Relaxed structures: P63/mmc C(0001) on Pm-3m BaSnO3(100)

10 cells of C(0001) on 3 of BaSnO3(100), with [1-100] along [010]; the film is strained by +0.7% and −3.1% in the plane and +0.0% along its normal. The learned potential PET-MAD placed the film on the substrate, for up to three pairs of terminations. DFT then relaxed up to 6 Å on each side of the interface, with the rest of the substrate held and the rest of the film rigid, and the same atoms of each slab alone.

The interface (Ba15C80O45Sn15), relaxed in r2SCAN+rVV10:
155
Lattice="4.1233 0 0 0 12.3698 0 0 0 46.08" pbc="T T F"
O 2.059 2.06 6.975
O 2.059 6.183 6.975
O 2.059 10.307 6.975
Ba 0.001 -0.001 7.099
Ba 0.001 4.122 7.099
Ba 0.001 8.245 7.099
O 0 2.06 9.035
Sn 2.061 2.059 9.014
O 2.062 4.122 9.035
O 0 6.183 9.035
Sn 2.061 6.183 9.014
O 2.062 8.245 9.035
O 0 10.306 9.035
Sn 2.061 10.306 9.014
O 2.062 12.368 9.035
O 2.061 2.062 11.084
Ba 4.121 4.12 11.113
O 2.061 6.185 11.084
Ba 4.121 8.244 11.113
O 2.061 10.309 11.084
Ba 4.121 12.367 11.113
O 2.062 0 13.148
O 0 2.062 13.148
Sn 2.062 2.062 13.148
O 2.062 4.123 13.148
O 0 6.185 13.148
Sn 2.062 6.185 13.148
O 2.062 8.246 13.148
O 0 10.308 13.148
Sn 2.062 10.308 13.148
Ba 0 0 15.209
O 2.062 2.062 15.209
Ba 0 4.123 15.209
O 2.062 6.185 15.209
Ba 0 8.246 15.209
O 2.062 10.308 15.209
O 2.062 0 17.271
O 0 2.062 17.271
Sn 2.062 2.062 17.271
O 2.062 4.123 17.271
O 0 6.185 17.271
Sn 2.062 6.185 17.271
O 2.062 8.246 17.271
O 0 10.308 17.271
Sn 2.062 10.308 17.271
Ba 0 0 19.332
O 2.062 2.062 19.332
Ba 0 4.123 19.332
O 2.062 6.185 19.332
Ba 0 8.246 19.332
O 2.062 10.308 19.332
O 2.062 -0.001 21.396
O 0.001 2.062 21.393
Sn 2.062 2.061 21.386
O 2.063 4.124 21.395
O 0.001 6.185 21.395
Sn 2.063 6.186 21.388
O 2.062 8.247 21.396
O 0.001 10.308 21.398
Sn 2.062 10.308 21.39
O 2.064 2.06 23.446
Ba 0.002 4.125 23.49
O 2.063 6.189 23.451
Ba 0.001 8.248 23.5
O 2.062 10.306 23.456
Ba 0.002 12.367 23.495
O 2.063 0.004 25.49
O 0.007 2.065 25.483
Sn 2.067 2.064 25.462
O 2.063 4.122 25.48
O 0.002 6.179 25.485
Sn 2.064 6.181 25.47
O 2.063 8.245 25.5
Sn 2.062 10.31 25.478
O 4.122 10.311 25.486
C 1.18 0.623 28.688
C 2.563 0.62 28.683
C 0.498 1.857 28.688
C 3.24 1.856 28.687
C 1.179 3.092 28.674
C 2.561 3.092 28.672
C 0.498 4.329 28.665
C 3.242 4.328 28.663
C 1.181 5.566 28.662
C 2.565 5.567 28.659
C 0.502 6.804 28.684
C 3.243 6.806 28.68
C 1.181 8.042 28.691
C 2.566 8.043 28.69
C 0.5 9.278 28.677
C 3.243 9.278 28.673
C 1.179 10.517 28.653
C 2.563 10.516 28.651
C 0.499 11.755 28.669
C 3.242 11.754 28.666
C 2.701 0.615 32.039
C 4.082 0.616 32.042
C 0.64 1.851 32.044
C 2.021 1.852 32.037
C 2.702 3.088 32.042
C 4.084 3.089 32.039
C 0.641 4.325 32.039
C 2.023 4.326 32.041
C 2.703 5.563 32.037
C 4.085 5.563 32.043
C 0.641 6.801 32.04
C 2.022 6.799 32.041
C 2.701 8.036 32.043
C 4.082 8.036 32.038
C 0.639 9.274 32.042
C 2.022 9.274 32.037
C 2.7 10.512 32.038
C 4.082 10.511 32.04
C 0.638 11.748 32.036
C 2.02 11.749 32.043
C 1.101 0.619 35.389
C 2.484 0.619 35.389
C 0.422 1.856 35.389
C 3.163 1.856 35.389
C 1.101 3.093 35.389
C 2.484 3.093 35.389
C 0.422 4.33 35.389
C 3.163 4.33 35.389
C 1.101 5.567 35.389
C 2.484 5.567 35.389
C 0.422 6.804 35.389
C 3.163 6.804 35.389
C 1.101 8.041 35.389
C 2.484 8.041 35.389
C 0.422 9.278 35.389
C 3.163 9.278 35.389
C 1.101 10.515 35.389
C 2.484 10.515 35.389
C 0.422 11.752 35.389
C 3.163 11.752 35.389
C 2.51 0.609 38.931
C 3.893 0.609 38.931
C 0.448 1.846 38.931
C 1.831 1.846 38.931
C 2.51 3.083 38.931
C 3.893 3.083 38.931
C 0.448 4.32 38.931
C 1.831 4.32 38.931
C 2.51 5.557 38.931
C 3.893 5.557 38.931
C 0.448 6.794 38.931
C 1.831 6.794 38.931
C 2.51 8.031 38.931
C 3.893 8.031 38.931
C 0.448 9.268 38.931
C 1.831 9.268 38.931
C 2.51 10.505 38.931
C 3.893 10.505 38.931
C 0.448 11.742 38.931
C 1.831 11.742 38.931

The strained slab of P63/mmc C(0001) alone (C80), relaxed in r2SCAN+rVV10:
80
Lattice="4.1233 0 0 0 12.3698 0 0 0 24" pbc="T T F"
C 1.184 0.593 6.949
C 0.504 1.828 6.949
C 2.566 3.065 6.948
C 3.245 4.302 6.95
C 1.183 5.539 6.948
C 3.245 6.775 6.949
C 2.566 8.014 6.949
C 0.504 9.251 6.949
C 1.185 10.488 6.95
C 2.568 10.488 6.949
C 3.245 11.726 6.947
C 2.566 0.593 6.951
C 3.246 1.829 6.95
C 1.183 3.064 6.951
C 0.505 4.301 6.95
C 2.566 5.54 6.951
C 0.504 6.777 6.951
C 1.182 8.014 6.952
C 3.245 9.252 6.951
C 0.505 11.726 6.952
C 2.737 0.602 10.337
C 4.12 0.603 10.338
C 0.676 1.84 10.336
C 2.058 1.839 10.337
C 2.738 3.075 10.337
C 4.12 3.076 10.337
C 0.676 4.314 10.339
C 2.058 4.311 10.336
C 2.737 5.549 10.337
C 4.12 5.55 10.336
C 0.677 6.787 10.337
C 2.059 6.786 10.336
C 2.737 8.023 10.338
C 4.119 8.023 10.337
C 0.676 9.259 10.337
C 2.059 9.259 10.336
C 2.736 10.497 10.337
C 4.119 10.496 10.337
C 0.675 11.735 10.338
C 2.058 11.735 10.337
C 1.279 0.612 13.729
C 2.662 0.612 13.729
C 0.601 1.849 13.729
C 3.341 1.849 13.729
C 1.279 3.086 13.729
C 2.662 3.086 13.729
C 0.601 4.323 13.729
C 3.341 4.323 13.729
C 1.279 5.56 13.729
C 2.662 5.56 13.729
C 0.601 6.797 13.729
C 3.341 6.797 13.729
C 1.279 8.034 13.729
C 2.662 8.034 13.729
C 0.601 9.271 13.729
C 3.341 9.271 13.729
C 1.279 10.508 13.729
C 2.662 10.508 13.729
C 0.601 11.745 13.729
C 3.341 11.745 13.729
C 2.688 0.602 17.271
C 4.071 0.602 17.271
C 0.626 1.839 17.271
C 2.009 1.839 17.271
C 2.688 3.076 17.271
C 4.071 3.076 17.271
C 0.626 4.313 17.271
C 2.009 4.313 17.271
C 2.688 5.55 17.271
C 4.071 5.55 17.271
C 0.626 6.787 17.271
C 2.009 6.787 17.271
C 2.688 8.024 17.271
C 4.071 8.024 17.271
C 0.626 9.261 17.271
C 2.009 9.261 17.271
C 2.688 10.498 17.271
C 4.071 10.498 17.271
C 0.626 11.735 17.271
C 2.009 11.735 17.271

The interface (Ba15C80O45Sn15), relaxed in r2SCAN+rVV10:
155
Lattice="4.1233 0 0 0 12.3698 0 0 0 46.08" pbc="T T F"
Sn 2.06 2.06 7.001
O 4.122 2.059 6.982
O 2.064 4.122 6.982
Sn 2.06 6.184 7.001
O 4.122 6.182 6.982
O 2.064 8.245 6.982
Sn 2.06 10.307 7.001
O 4.122 10.306 6.982
O 2.064 12.368 6.982
O 2.062 2.061 9.027
Ba 4.122 4.12 8.973
O 2.062 6.184 9.027
Ba 4.122 8.243 8.973
O 2.062 10.307 9.027
Ba 4.122 12.366 8.973
O 0.001 2.061 11.083
Sn 2.062 2.06 11.089
O 2.064 4.122 11.084
O 0.001 6.185 11.083
Sn 2.062 6.183 11.089
O 2.064 8.245 11.084
O 0.001 10.308 11.083
Sn 2.062 10.306 11.089
O 2.064 12.368 11.084
Ba 0 0 13.143
O 2.062 2.062 13.143
Ba 0 4.123 13.143
O 2.062 6.185 13.143
Ba 0 8.246 13.143
O 2.062 10.308 13.143
O 2.062 0 15.205
O 0 2.062 15.205
Sn 2.062 2.062 15.205
O 2.062 4.123 15.205
O 0 6.185 15.205
Sn 2.062 6.185 15.205
O 2.062 8.246 15.205
O 0 10.308 15.205
Sn 2.062 10.308 15.205
Ba 0 0 17.267
O 2.062 2.062 17.267
Ba 0 4.123 17.267
O 2.062 6.185 17.267
Ba 0 8.246 17.267
O 2.062 10.308 17.267
O 2.062 0 19.328
O 0 2.062 19.328
Sn 2.062 2.062 19.328
O 2.062 4.123 19.328
O 0 6.185 19.328
Sn 2.062 6.185 19.328
O 2.062 8.246 19.328
O 0 10.308 19.328
Sn 2.062 10.308 19.328
O 2.059 2.059 21.387
Ba 4.121 4.124 21.365
O 2.059 6.187 21.387
Ba 4.121 8.25 21.369
O 2.059 10.308 21.39
Ba 4.122 12.367 21.369
O 2.057 0 23.434
O 4.119 2.062 23.428
O 2.057 4.123 23.425
O 4.119 6.184 23.429
O 2.056 8.246 23.435
O 4.119 10.309 23.439
Sn 2.057 2.061 23.459
Sn 2.057 6.186 23.46
Sn 2.057 10.308 23.47
Ba 4.117 0.012 25.37
Ba 4.12 4.123 25.35
Ba 4.118 8.238 25.373
O 2.054 2.065 25.498
O 2.054 6.182 25.501
O 2.054 10.309 25.515
C 1.268 0.465 28.628
C 2.65 0.469 28.625
C 0.585 1.702 28.625
C 3.327 1.707 28.623
C 1.264 2.939 28.632
C 2.644 2.943 28.632
C 0.586 4.177 28.646
C 3.324 4.18 28.648
C 1.259 5.418 28.632
C 2.639 5.414 28.632
C 3.322 6.649 28.622
C 0.58 6.656 28.625
C 1.264 7.891 28.625
C 2.646 7.888 28.624
C 0.582 9.126 28.632
C 3.323 9.125 28.632
C 1.266 10.361 28.632
C 2.647 10.361 28.632
C 0.587 11.598 28.634
C 3.325 11.599 28.634
C 0.128 0.45 31.984
C 2.869 0.45 31.981
C 0.808 1.687 31.982
C 2.19 1.687 31.984
C 0.127 2.922 31.984
C 2.869 2.924 31.984
C 0.802 4.161 31.985
C 2.184 4.158 31.985
C 0.123 5.399 31.984
C 2.864 5.395 31.985
C 0.805 6.635 31.982
C 2.187 6.633 31.983
C 0.124 7.871 31.982
C 2.865 7.871 31.981
C 0.806 9.107 31.98
C 2.189 9.11 31.983
C 0.126 10.344 31.983
C 2.867 10.347 31.98
C 0.805 11.581 31.98
C 2.187 11.584 31.983
C 1.105 0.452 35.332
C 2.487 0.452 35.332
C 0.426 1.688 35.332
C 3.166 1.689 35.332
C 1.105 2.926 35.332
C 2.487 2.925 35.332
C 0.426 4.162 35.332
C 3.166 4.162 35.332
C 1.105 5.399 35.332
C 2.487 5.399 35.332
C 0.426 6.636 35.332
C 3.166 6.636 35.332
C 1.105 7.873 35.332
C 2.487 7.873 35.332
C 0.426 9.11 35.332
C 3.166 9.111 35.332
C 1.105 10.347 35.332
C 2.487 10.347 35.332
C 0.426 11.584 35.332
C 3.166 11.584 35.332
C 2.513 0.442 38.874
C 3.896 0.442 38.874
C 0.451 1.679 38.874
C 1.834 1.679 38.874
C 2.513 2.916 38.874
C 3.896 2.916 38.874
C 0.451 4.153 38.874
C 1.834 4.152 38.874
C 2.513 5.389 38.874
C 3.896 5.389 38.874
C 0.451 6.627 38.874
C 1.834 6.626 38.874
C 2.513 7.864 38.874
C 3.896 7.863 38.874
C 0.451 9.101 38.874
C 1.834 9.1 38.874
C 2.513 10.338 38.874
C 3.896 10.337 38.874
C 0.451 11.574 38.874
C 1.834 11.574 38.874
